Relaxed structures from a DFT study of interstitial H in amorphous In2O3

They can include metastable forms and reference structures, such as a clean host or a free molecule. Learned potentials proposed many of the starting structures, and made any amorphous part.

A periodic cell (HIn72O108, charge +1), relaxed in HSE06:
181
Lattice="13.4645 0 0 0 13.4645 0 0 0 13.4645" pbc="T T T"
O 0.506 4.236 0.059
In 6.997 0.113 0.293
In 7.868 5.172 0.346
O 8.456 1.639 0.376
O 2.268 2.041 0.395
In 13.419 6.365 0.442
O 4.197 7.769 0.359
In 10.513 0.994 0.457
In 4.992 3.201 0.498
O 11.458 5.577 0.542
O 12.346 13.321 0.523
In 10.442 7.611 0.624
O 5.496 12.054 0.638
In 8.816 10.646 0.708
In 3.739 0.124 0.771
In 3.271 5.981 0.899
In 6.266 7.788 0.907
O 1.85 12.704 1.132
O 11.508 2.682 1.195
O 12.411 8.002 1.168
O 8.562 6.964 1.346
O 9.868 12.585 1.306
O 6.028 5.719 1.436
O 13.005 10.854 1.6
O 10.114 9.462 1.726
O 3.544 4.101 1.889
O 2.066 9.218 1.875
In 1.425 3.542 1.958
O 8.903 4.323 2.109
O 1.304 5.724 2.08
H 1.107 0.857 2.303
O 6.04 2.995 2.309
In 11.069 4.516 2.251
In 11.692 12.237 2.341
O 7.186 0.446 2.368
In 8.111 2.471 2.531
O 5.775 9.009 2.546
In 5.872 11.096 2.514
In 1.658 11.204 2.551
O 3.868 0.832 2.741
O 7.955 11.055 2.685
O 0.899 1.656 2.807
In 12.596 9.153 2.821
In 3.805 8.803 3.037
O 9.925 1.391 3.091
O 3.758 6.66 3.072
O 3.813 10.961 3.096
In 5.204 4.929 3.188
In 8.831 12.97 3.242
O 12.8 3.788 3.341
In 8.555 6.263 3.338
In 11.925 1.89 3.633
In 5.621 1.197 3.73
O 10.544 5.859 3.766
In 1.821 6.736 3.84
In 9.314 9.704 3.773
O 12.529 13.424 3.759
O 10.381 11.616 3.946
O 0.085 7.761 4.133
O 0.197 10.586 4.16
O 5.889 12.436 4.239
O 1.955 12.58 4.211
O 6.963 5.519 4.329
O 8.166 8.085 4.304
O 11.138 8.914 4.297
In 2.374 1.179 4.402
O 7.292 2.202 4.547
O 1.948 3.161 4.717
O 2.693 8.704 4.879
In 3.903 12.052 4.9
O 4.866 4.041 5.042
In 11.666 7.104 5.066
In 0.07 12.428 5.304
O 4.234 0.738 5.45
In 0.135 3.938 5.396
O 8.544 13.141 5.389
O 1.668 5.615 5.59
O 5.602 10.01 5.623
O 11.931 2.562 5.735
In 0.718 9.296 5.735
In 6.866 4.054 5.754
In 6.839 8.343 5.809
In 6.904 11.683 5.906
O 8.56 10.466 6.012
In 10.221 11.992 6.011
In 3.168 4.134 6.123
O 12.372 5.412 6.096
O 1.167 0.564 6.285
In 8.36 1.522 6.304
O 8.936 3.513 6.296
In 10.674 4.411 6.575
O 5.133 7.378 6.592
In 3.906 9.144 6.649
O 11.909 13.086 6.638
O 10.054 6.597 6.696
O 12.893 7.946 6.751
O 3.407 11.401 6.789
O 0.495 11.102 7.048
O 6.549 2.38 7.119
In 12.967 1.463 7.322
In 1.275 6.584 7.369
O 1.958 8.565 7.437
In 4.852 1.152 7.451
O 10.786 10.758 7.531
O 3.553 2.757 7.59
O 0.455 3.424 7.606
O 6.146 12.642 7.606
O 6.946 5.163 7.675
O 7.723 8.367 7.716
In 1.928 12.667 7.829
O 3.099 5.475 7.918
O 8.853 0.684 8.122
In 8.516 6.528 8.082
In 11.623 7.108 8.161
In 9.095 9.836 8.196
In 5.111 6.16 8.26
In 12.303 11.727 8.488
O 10.936 5.034 8.637
O 4.567 9.572 8.604
O 3.652 0.04 8.775
In 4.591 11.586 8.761
O 0.208 13.402 8.818
In 6.857 3.272 8.987
O 0.008 6.352 8.976
O 11.946 2.137 9.138
In 1.268 9.543 9.15
O 10.389 8.375 9.244
In 3.101 3.777 9.298
In 12.929 4.185 9.288
In 7.321 13.151 9.37
O 2.37 11.263 9.505
O 6.001 1.413 9.591
O 8.523 11.328 9.571
In 10.036 1.424 9.657
O 5.204 4.324 9.669
O 12.843 10.063 9.736
O 8.728 3.228 9.951
O 11.162 12.976 10.032
O 8.443 6.343 10.112
O 4.998 6.829 10.191
O 2.279 8.211 10.377
O 1.461 4.604 10.473
In 4.411 8.737 10.478
In 12.84 0.691 10.588
In 9.954 5.015 10.611
O 5.623 12.276 10.577
O 3.15 2.379 10.792
O 6.453 9.318 10.838
O 8.543 0.524 10.946
In 4.45 0.76 10.875
In 1.009 6.666 10.934
In 11.484 8.891 11.014
O 11.938 4.591 11.062
In 9.603 12.07 11.188
In 7.89 7.997 11.431
In 5.474 5.311 11.549
In 2.271 11.563 11.556
O 12.75 7.438 11.746
O 0.375 12.693 11.777
O 0.117 2.064 11.935
O 10.69 1.864 11.96
In 8.454 2.587 11.999
O 3.909 10.12 12.033
O 10.989 10.747 12.128
In 1.954 3.355 12.189
O 9.822 8.138 12.168
In 6.035 10.841 12.228
O 3.19 13.239 12.196
O 9.349 4.423 12.512
O 6.819 6.617 12.539
O 1.079 10.177 12.521
O 6.637 3.763 12.599
O 3.852 4.603 12.713
O 8.001 11.957 12.711
In 12.028 3.498 12.775
O 1.769 6.873 12.974
In 12.824 11.269 12.987
O 5.289 1.247 13.16
In 2.496 8.883 13.281
In 0.797 0.601 13.364
O 7.217 9.447 13.454

A periodic cell (HIn72O108, charge -1), relaxed in r2SCAN:
181
Lattice="13.4645 0 0 0 13.4645 0 0 0 13.4645" pbc="T T T"
O 2.816 1.994 0.235
In 7.127 0 0.276
O 8.428 1.664 0.253
In 0.924 0.759 0.444
In 10.463 1.078 0.393
In 7.761 5.106 0.363
In 13.456 6.604 0.398
In 4.74 3.018 0.547
O 5.594 11.941 0.642
In 3.898 13.427 0.646
O 11.504 5.729 0.662
In 10.442 7.611 0.669
In 8.94 10.614 0.7
O 4.258 7.94 0.751
H 0.436 3.403 0.913
In 3.256 6.055 0.965
In 6.384 7.81 1.021
O 12.447 8.301 1.019
O 2.035 12.474 0.971
O 12.373 0.386 1.111
O 11.394 2.901 1.111
O 9.952 12.516 1.196
O 8.529 6.957 1.339
O 6.075 5.766 1.561
O 13.034 10.964 1.628
O 10.145 9.406 1.844
O 2.023 9.229 1.943
O 3.518 4.163 2.004
O 1.259 5.861 2.072
O 8.851 4.357 2.178
O 7.224 0.41 2.345
O 6.017 2.96 2.277
In 11.037 4.591 2.32
In 8.13 2.444 2.449
In 1.438 3.689 2.362
In 11.715 12.305 2.439
O 0.999 1.556 2.51
O 3.969 0.74 2.611
In 5.951 11.078 2.573
In 1.677 11.206 2.593
O 5.93 8.988 2.746
O 8.032 11.075 2.682
O 9.983 1.352 2.812
In 12.292 1.779 2.876
In 12.507 9.218 2.858
In 3.876 8.769 2.985
O 3.878 10.939 3.092
In 5.191 4.914 3.221
O 3.748 6.643 3.207
In 8.901 12.998 3.239
In 8.473 6.259 3.346
O 12.713 3.76 3.46
In 5.662 1.2 3.692
O 10.506 5.994 3.741
In 1.782 6.856 3.88
In 9.296 9.726 3.87
O 12.454 0.035 3.964
O 10.404 11.633 3.981
In 2.373 1.119 4.064
O 0.006 7.808 4.15
O 0.136 10.637 4.198
O 1.974 12.541 4.242
O 5.949 12.444 4.278
O 6.883 5.599 4.448
O 8.194 8.066 4.367
O 11.134 8.991 4.436
O 7.358 2.19 4.54
O 1.86 3.123 4.552
O 2.659 8.784 4.871
In 3.94 12.007 4.913
O 4.853 3.879 5.009
In 11.613 7.123 5.139
O 4.184 0.73 5.291
In 0.092 12.482 5.397
O 8.608 13.163 5.411
In 0.017 3.831 5.497
O 1.592 5.581 5.543
O 5.605 10.033 5.678
In 6.848 4.003 5.752
In 6.752 8.259 5.772
In 0.658 9.335 5.791
In 6.952 11.688 5.95
In 3.098 4.117 6.014
O 8.62 10.487 6.016
In 10.296 12.018 6.066
O 11.828 2.624 6.15
O 12.357 5.437 6.159
O 1.198 0.556 6.409
In 8.434 1.521 6.367
O 8.854 3.545 6.41
O 5.037 7.364 6.572
In 10.673 4.346 6.702
O 10.029 6.584 6.725
In 3.857 9.167 6.674
O 12.873 7.957 6.81
O 3.451 11.461 6.848
O 11.946 13.081 6.814
O 0.515 11.112 7.114
O 6.527 2.266 7.169
In 4.787 1.077 7.252
O 3.538 2.696 7.435
In 1.233 6.537 7.384
In 13.019 1.448 7.49
O 1.93 8.55 7.463
O 10.849 10.7 7.549
O 0.609 3.454 7.649
O 6.905 5.162 7.649
O 6.201 12.718 7.629
O 7.681 8.361 7.686
O 3.079 5.431 7.821
In 1.946 12.67 7.944
In 8.495 6.531 8.116
O 8.97 0.693 8.197
In 5.049 6.128 8.246
In 11.612 7.053 8.205
In 9.111 9.804 8.168
O 4.581 9.578 8.615
In 12.327 11.73 8.584
O 10.896 5.033 8.713
O 3.778 0.093 8.812
In 4.655 11.596 8.817
In 6.874 3.335 8.938
O 13.457 6.341 9.044
In 3.022 3.654 9.15
O 0.29 13.388 9.064
O 12.087 2.137 9.304
In 12.941 4.18 9.337
O 10.319 8.311 9.265
In 1.264 9.455 9.268
In 7.437 13.188 9.414
O 5.138 4.302 9.6
O 2.379 11.229 9.567
O 8.57 11.301 9.558
In 10.153 1.442 9.808
O 12.831 10.031 9.828
O 8.751 3.188 9.927
O 6.413 1.614 10.13
O 8.33 6.255 10.141
O 11.235 12.893 10.089
O 5.053 6.827 10.177
O 1.488 4.472 10.302
O 2.318 8.021 10.317
In 4.382 8.714 10.479
O 5.765 12.292 10.543
In 9.849 4.919 10.698
O 3.267 2.394 10.759
O 6.453 9.288 10.822
In 12.859 0.682 10.904
In 4.606 0.824 10.916
O 8.688 0.469 11.045
In 11.452 8.789 11.024
O 11.811 4.496 11.085
In 1.061 6.472 11.077
In 9.678 11.996 11.199
In 5.367 5.275 11.533
In 7.844 7.928 11.469
In 2.158 11.661 11.612
In 7.883 2.477 11.83
O 12.813 7.454 11.779
O 11.114 1.626 11.923
O 3.951 10.112 12.045
O 3.404 13.118 12.085
O 0.361 2.048 12.236
In 2.062 3.377 12.186
O 9.813 7.983 12.166
O 10.943 10.607 12.249
In 6.086 10.805 12.215
O 0.277 12.703 12.193
O 1.114 10.049 12.372
O 9.083 4.205 12.497
O 6.711 6.592 12.585
O 6.37 3.75 12.665
O 0.57 4.897 12.696
O 8.05 11.859 12.668
In 12.316 3.576 12.819
O 3.761 4.706 12.78
O 1.934 7.09 13.049
In 12.861 10.96 13.018
O 5.488 1.131 13.07
In 2.624 9.017 13.372
O 7.318 9.396 13.449

A periodic cell (HIn72O108, charge -1), relaxed in HSE06:
181
Lattice="13.4645 0 0 0 13.4645 0 0 0 13.4645" pbc="T T T"
O 7.26 9.416 0.023
O 8.422 1.652 0.239
O 2.826 1.991 0.215
In 7.117 0.003 0.282
In 0.919 0.779 0.444
In 10.454 1.084 0.405
In 7.759 5.111 0.363
In 13.424 6.592 0.392
In 4.736 3.025 0.549
In 3.896 13.439 0.635
O 11.475 5.749 0.665
In 10.426 7.633 0.676
O 4.236 7.896 0.716
In 8.867 10.624 0.741
O 5.59 11.953 0.659
H 0.468 3.395 0.891
In 3.221 6.048 0.965
In 6.348 7.803 1.013
O 2.034 12.515 0.991
O 12.366 0.381 1.108
O 11.407 2.905 1.09
O 12.431 8.276 1.06
O 9.941 12.515 1.211
O 8.52 6.955 1.337
O 6.077 5.767 1.557
O 13.026 10.966 1.629
O 10.094 9.418 1.825
O 2.053 9.275 1.922
O 3.506 4.169 2.001
O 1.241 5.856 2.085
O 8.852 4.343 2.153
O 7.237 0.418 2.346
O 6.005 2.954 2.279
In 11.028 4.588 2.3
In 1.419 3.701 2.361
In 11.703 12.298 2.431
O 0.995 1.57 2.496
In 8.118 2.452 2.458
O 3.985 0.749 2.598
In 5.925 11.079 2.583
In 1.69 11.232 2.592
O 5.874 9.002 2.712
O 8.005 11.085 2.718
O 9.973 1.358 2.796
In 12.292 1.767 2.861
In 12.558 9.214 2.867
In 3.845 8.773 3
O 3.866 10.945 3.139
In 5.189 4.915 3.212
O 3.728 6.65 3.197
In 8.906 13.003 3.238
In 8.476 6.271 3.337
O 12.692 3.734 3.453
In 5.672 1.181 3.682
O 10.498 5.994 3.718
O 12.459 0.022 3.941
In 1.784 6.82 3.903
In 9.303 9.718 3.862
In 2.393 1.135 4.009
O 10.396 11.629 3.98
O 0.033 7.807 4.155
O 0.175 10.63 4.197
O 1.972 12.579 4.234
O 5.932 12.448 4.287
O 6.918 5.528 4.395
O 8.165 8.079 4.365
O 11.139 8.962 4.388
O 7.338 2.182 4.546
O 1.846 3.115 4.554
O 2.672 8.761 4.898
In 3.924 12.037 4.928
O 4.84 3.955 5.036
In 11.624 7.108 5.113
O 4.181 0.755 5.282
In 0.097 12.49 5.389
O 8.618 13.175 5.41
In 13.463 3.807 5.497
O 1.59 5.568 5.569
O 5.619 10.056 5.718
In 6.845 4.001 5.75
In 6.801 8.34 5.832
In 0.674 9.328 5.798
In 6.957 11.713 5.948
In 3.079 4.096 6.026
O 8.605 10.496 6.021
O 12.321 5.407 6.097
In 10.293 12.018 6.056
O 11.822 2.611 6.163
O 1.177 0.536 6.444
In 8.41 1.52 6.377
O 8.85 3.531 6.402
O 5.1 7.406 6.62
In 10.667 4.327 6.701
O 10.038 6.577 6.737
In 3.873 9.17 6.686
O 12.891 7.922 6.788
O 3.449 11.469 6.846
O 11.942 13.069 6.797
O 0.514 11.112 7.084
In 4.768 1.085 7.246
O 6.508 2.272 7.174
In 1.262 6.542 7.399
In 13.003 1.433 7.496
O 3.531 2.704 7.458
O 1.941 8.55 7.479
O 10.845 10.719 7.541
O 0.577 3.442 7.64
O 6.205 12.727 7.628
O 6.917 5.156 7.66
O 7.739 8.37 7.718
O 3.102 5.431 7.824
In 1.934 12.661 7.948
In 8.505 6.52 8.11
O 8.94 0.707 8.207
In 5.065 6.122 8.246
In 11.625 7.042 8.19
In 9.146 9.812 8.198
O 4.559 9.603 8.633
In 12.335 11.721 8.573
O 10.918 5.016 8.697
O 3.776 0.091 8.799
In 4.66 11.614 8.807
In 6.869 3.316 8.942
O 0 6.324 9.027
O 0.277 13.366 9.068
In 3.054 3.671 9.172
O 12.076 2.117 9.307
In 12.943 4.167 9.326
O 10.386 8.328 9.26
In 1.292 9.449 9.285
In 7.439 13.178 9.425
O 5.16 4.305 9.614
O 2.37 11.237 9.569
O 8.586 11.3 9.573
In 10.148 1.417 9.808
O 12.861 10.023 9.795
O 8.739 3.172 9.928
O 8.402 6.281 10.133
O 11.23 12.887 10.078
O 6.413 1.609 10.15
O 5.042 6.815 10.174
O 1.498 4.475 10.298
O 2.32 8.018 10.343
In 4.403 8.707 10.476
O 5.771 12.281 10.532
In 9.853 4.883 10.68
O 3.276 2.397 10.763
O 6.468 9.267 10.846
In 12.849 0.666 10.899
In 4.609 0.828 10.923
O 8.692 0.456 11.04
In 11.475 8.806 11.024
O 11.803 4.457 11.069
In 1.051 6.469 11.082
In 9.687 11.995 11.208
In 5.361 5.28 11.547
In 7.863 7.915 11.472
In 2.167 11.667 11.601
In 7.872 2.482 11.836
O 12.81 7.454 11.772
O 11.119 1.593 11.933
O 3.963 10.087 12.041
O 3.441 13.088 12.08
O 0.367 2.04 12.223
In 2.061 3.377 12.183
O 9.806 8.071 12.187
O 11.018 10.64 12.193
In 6.081 10.796 12.218
O 0.303 12.72 12.188
O 1.133 10.082 12.396
O 9.05 4.214 12.472
O 6.723 6.587 12.573
O 6.357 3.752 12.671
O 0.553 4.889 12.686
O 8.047 11.859 12.682
In 12.326 3.544 12.795
O 3.751 4.71 12.779
In 12.886 11.001 13.023
O 5.487 1.133 13.077
O 1.893 7.087 13.066
In 2.624 9 13.357

A periodic cell (HIn72O108, charge -1), relaxed in r2SCAN:
181
Lattice="13.4645 0 0 0 13.4645 0 0 0 13.4645" pbc="T T T"
O 0.603 4.351 0.108
In 7.118 0.04 0.249
In 0.887 0.718 0.186
O 8.486 1.636 0.197
In 7.9 5.091 0.223
O 2.61 2.139 0.344
In 13.285 6.38 0.316
In 10.533 0.996 0.363
In 4.853 3.081 0.442
O 7.084 9.725 0.409
O 11.366 5.51 0.58
O 5.566 12.056 0.65
O 12.4 13.372 0.623
In 3.603 6.089 0.688
In 9.005 10.607 0.724
In 3.881 13.451 0.693
In 6.367 7.806 0.799
In 10.395 7.484 0.893
O 1.993 12.499 0.91
O 11.517 2.701 1.096
O 12.426 8.024 1.186
O 5.807 5.762 1.264
O 8.378 6.936 1.326
O 9.91 12.538 1.288
O 12.989 10.954 1.701
O 3.532 4.244 1.833
O 2.098 9.209 1.824
In 1.582 3.53 1.877
O 10.172 9.391 1.916
O 8.844 4.355 2.082
O 6.008 3.008 2.233
O 7.189 0.469 2.315
O 0.92 1.553 2.32
In 8.098 2.462 2.412
In 11.083 4.405 2.371
In 5.973 10.876 2.407
In 1.655 11.185 2.506
In 11.745 12.469 2.469
O 3.913 0.874 2.596
O 5.718 8.79 2.627
H 0.108 1.246 2.809
O 3.47 6.697 2.849
In 12.446 9.242 2.844
O 8.031 11 2.778
O 9.836 1.294 2.914
O 0.502 5.09 2.857
O 3.861 10.943 3.02
In 5.172 4.913 3.096
In 3.74 8.806 3.144
In 8.795 12.922 3.235
O 10.592 6.322 3.341
In 8.515 6.264 3.355
In 5.658 1.187 3.665
In 1.611 6.731 3.71
O 12.619 0.34 3.815
In 9.346 9.769 3.978
O 10.477 11.784 4.043
In 2.386 1.146 4.129
O 0.016 7.872 4.129
O 1.976 12.587 4.127
In 11.34 2.006 4.224
O 0.197 10.681 4.202
O 5.923 12.372 4.165
O 6.779 5.691 4.257
O 1.957 3.122 4.429
O 8.237 8.066 4.397
O 7.328 2.305 4.528
O 11.214 9.146 4.529
In 0.107 4.206 4.779
In 3.937 11.999 4.838
O 4.847 3.985 4.94
O 2.658 8.781 4.962
In 11.497 7.221 5.162
O 4.244 0.719 5.276
In 0.086 12.517 5.329
O 8.45 13.069 5.356
O 1.629 5.601 5.525
O 5.597 9.959 5.613
In 6.863 4.139 5.684
O 12.158 5.366 5.771
In 6.735 8.19 5.76
In 0.686 9.343 5.77
O 10.11 2.246 5.939
O 12.621 2.714 5.868
In 6.9 11.615 5.885
In 3.104 4.091 5.985
O 8.623 10.464 6.04
O 8.893 4.853 6.172
In 10.209 12.108 6.171
O 1.351 0.52 6.32
In 8.308 1.425 6.306
O 4.981 7.341 6.539
In 10.793 4.074 6.619
In 3.903 9.185 6.74
O 11.993 13.141 6.688
O 13.028 7.859 6.785
O 3.5 11.44 6.802
O 10.217 7.456 6.921
O 6.597 2.315 7.126
O 0.554 11.12 7.1
In 4.844 1.078 7.235
In 1.286 6.606 7.348
O 3.692 2.763 7.43
In 13.305 1.538 7.466
O 10.87 10.715 7.54
O 6.723 5.105 7.628
O 2.022 8.576 7.575
O 6.18 12.687 7.581
In 8.584 6.317 7.691
O 7.641 8.197 7.685
O 3.018 5.431 7.842
In 2.005 12.655 7.887
O 8.946 0.432 8.058
O 0.911 3.332 8.137
In 9.212 9.585 8.061
In 4.989 6.131 8.239
In 11.701 7.294 8.362
O 11.052 5.057 8.514
In 12.385 11.713 8.521
O 4.646 9.575 8.707
O 3.812 0.11 8.787
In 4.663 11.598 8.831
In 6.765 3.344 8.94
O 0.322 13.434 8.942
O 12.005 2.182 9.117
In 2.867 3.643 9.122
O 0.072 6.422 9.068
In 1.36 9.542 9.296
In 13.003 4.247 9.377
In 7.439 13.059 9.365
O 8.589 11.173 9.5
In 10.137 1.315 9.559
O 5.061 4.287 9.643
O 10.366 8.415 9.583
O 2.445 11.308 9.554
O 8.779 3.116 9.716
O 8.519 6.188 9.819
O 12.874 9.954 9.772
O 11.269 12.869 9.996
O 6.414 1.578 10.088
O 5.008 6.84 10.154
In 9.933 4.805 10.453
O 1.505 4.689 10.572
O 2.385 8.299 10.647
In 4.567 8.743 10.637
O 5.774 12.284 10.559
In 12.839 0.751 10.744
O 3.139 2.348 10.691
O 8.722 0.424 10.918
In 4.587 0.858 10.87
In 1.157 6.684 11.014
O 6.629 9.216 11.037
O 11.914 4.624 11.083
In 8.155 7.814 11.131
In 9.693 11.932 11.107
In 11.55 8.893 11.273
In 5.493 5.3 11.466
In 2.275 11.668 11.629
In 8.049 2.421 11.722
O 11.061 1.636 11.821
O 12.85 7.368 11.841
O 0.438 12.806 11.912
O 3.99 10.275 12.029
O 0.284 2.119 12.092
O 3.342 13.286 12.125
In 2.046 3.382 12.151
O 9.235 4.154 12.319
O 11.035 10.752 12.292
In 6.141 10.852 12.267
O 6.988 6.565 12.392
O 9.819 8.168 12.395
O 1.052 10.19 12.478
O 6.537 3.742 12.58
O 3.866 4.602 12.621
O 8.113 11.881 12.669
In 12.082 3.475 12.755
O 5.433 1.194 13.086
In 12.885 11.387 13.095
O 1.808 6.883 13.207
In 2.541 8.937 13.217
O 4.387 7.859 13.347

A periodic cell (HIn72O108, charge -1), relaxed in HSE06:
181
Lattice="13.4645 0 0 0 13.4645 0 0 0 13.4645" pbc="T T T"
O 0.579 4.371 0.085
In 0.88 0.713 0.186
O 8.471 1.621 0.183
In 7.878 5.082 0.223
In 13.239 6.412 0.227
In 7.103 0.042 0.252
O 2.578 2.158 0.337
O 7.104 9.673 0.336
In 10.518 1.002 0.369
In 4.829 3.072 0.452
O 11.349 5.548 0.585
O 12.395 13.375 0.621
In 3.582 6.092 0.711
O 5.572 12.038 0.662
In 3.889 13.426 0.687
In 10.369 7.509 0.818
In 6.33 7.811 0.816
In 8.94 10.631 0.753
O 1.995 12.541 0.949
O 11.498 2.712 1.06
O 12.399 8.033 1.159
O 5.772 5.785 1.295
O 8.37 6.928 1.299
O 9.91 12.536 1.283
O 12.977 10.962 1.704
In 1.556 3.535 1.821
O 2.101 9.281 1.815
O 3.511 4.246 1.858
O 10.11 9.375 1.868
O 8.834 4.331 2.042
O 5.999 2.985 2.224
O 7.194 0.457 2.313
O 0.919 1.574 2.334
In 11.066 4.403 2.346
In 8.091 2.459 2.431
In 5.931 10.914 2.454
In 1.649 11.221 2.524
In 11.742 12.479 2.458
O 3.941 0.873 2.577
O 5.651 8.848 2.581
H 0.113 1.264 2.821
O 3.391 6.738 2.83
In 12.469 9.234 2.819
O 7.998 11.008 2.772
O 9.82 1.283 2.901
O 0.482 4.99 2.902
In 5.206 4.856 3.09
In 3.69 8.824 3.148
O 3.845 10.974 3.067
In 8.8 12.92 3.231
In 8.517 6.279 3.321
O 10.571 6.268 3.375
In 5.673 1.15 3.666
In 1.56 6.633 3.685
O 12.595 0.338 3.813
In 9.326 9.728 3.933
O 10.46 11.737 3.994
In 2.424 1.158 4.074
O 0.057 7.882 4.09
O 1.975 12.623 4.139
In 11.339 2.042 4.186
O 6.86 5.55 4.192
O 0.201 10.699 4.213
O 5.919 12.385 4.195
O 8.16 8.071 4.366
O 11.195 9.089 4.45
O 7.308 2.272 4.535
O 1.971 3.078 4.523
In 0.128 4.13 4.828
In 3.926 12.012 4.874
O 4.854 4.049 4.97
O 2.701 8.888 4.997
In 11.53 7.184 5.119
O 4.248 0.729 5.274
In 0.1 12.539 5.334
O 8.499 13.064 5.369
O 1.64 5.583 5.53
In 6.871 4.126 5.709
O 5.628 10.017 5.673
O 12.186 5.334 5.754
In 0.72 9.352 5.756
O 10.107 2.255 5.889
O 12.61 2.685 5.923
In 6.814 8.318 5.866
In 6.928 11.659 5.904
In 3.122 4.083 6.005
O 8.605 10.437 6.019
In 10.252 12.039 6.092
In 8.334 1.428 6.311
O 8.871 4.765 6.29
O 1.338 0.496 6.372
In 10.805 4.064 6.606
O 5.066 7.407 6.601
O 13.062 7.854 6.741
O 11.99 13.085 6.671
O 10.249 7.316 6.846
In 3.928 9.206 6.755
O 3.51 11.471 6.826
O 6.607 2.312 7.133
O 0.572 11.097 7.119
In 4.845 1.088 7.23
In 1.312 6.612 7.332
In 13.32 1.533 7.503
O 3.718 2.774 7.454
O 10.861 10.72 7.529
O 2.048 8.564 7.575
O 6.196 12.71 7.594
O 6.713 5.115 7.652
In 8.601 6.299 7.712
O 7.74 8.217 7.739
O 3.036 5.429 7.837
In 2.002 12.652 7.908
O 8.901 0.515 8.109
In 9.229 9.639 8.136
O 0.921 3.306 8.195
In 4.993 6.135 8.249
In 11.719 7.233 8.282
O 11.08 5.013 8.519
In 12.377 11.72 8.508
O 4.652 9.614 8.711
O 3.826 0.125 8.789
In 4.678 11.627 8.83
In 6.765 3.338 8.942
O 0.086 6.4 9.026
O 0.311 13.418 8.957
O 12.009 2.16 9.145
In 2.873 3.647 9.13
In 1.36 9.574 9.244
In 13.001 4.243 9.383
In 7.441 13.092 9.392
O 10.478 8.427 9.479
O 8.603 11.201 9.53
In 10.135 1.327 9.59
O 2.458 11.319 9.558
O 8.76 3.128 9.747
O 5.078 4.287 9.661
O 8.578 6.228 9.832
O 12.914 10.024 9.784
O 11.258 12.873 9.99
O 6.407 1.596 10.131
O 4.958 6.833 10.166
In 9.933 4.802 10.464
O 1.52 4.712 10.579
O 2.366 8.326 10.602
In 4.546 8.75 10.609
O 5.786 12.288 10.558
O 3.151 2.367 10.704
In 12.832 0.726 10.751
O 8.726 0.431 10.938
In 4.575 0.862 10.873
In 1.174 6.708 10.978
O 6.612 9.203 11.008
O 11.907 4.599 11.089
In 9.702 11.956 11.13
In 8.099 7.788 11.173
In 11.562 8.907 11.2
In 5.453 5.29 11.479
In 2.277 11.659 11.619
In 8.02 2.436 11.733
O 11.075 1.609 11.832
O 12.858 7.385 11.779
O 0.445 12.804 11.929
O 3.998 10.26 12.021
O 0.295 2.104 12.085
In 2.036 3.39 12.141
O 3.355 13.262 12.124
O 11.071 10.749 12.239
O 9.19 4.168 12.306
O 9.834 8.133 12.305
In 6.143 10.831 12.255
O 6.941 6.542 12.401
O 1.078 10.214 12.513
O 6.505 3.742 12.606
In 12.107 3.434 12.733
O 3.848 4.602 12.653
O 8.098 11.887 12.679
O 5.41 1.186 13.11
In 12.886 11.38 13.093
O 1.786 6.9 13.201
In 2.543 8.942 13.233
O 4.357 7.851 13.372
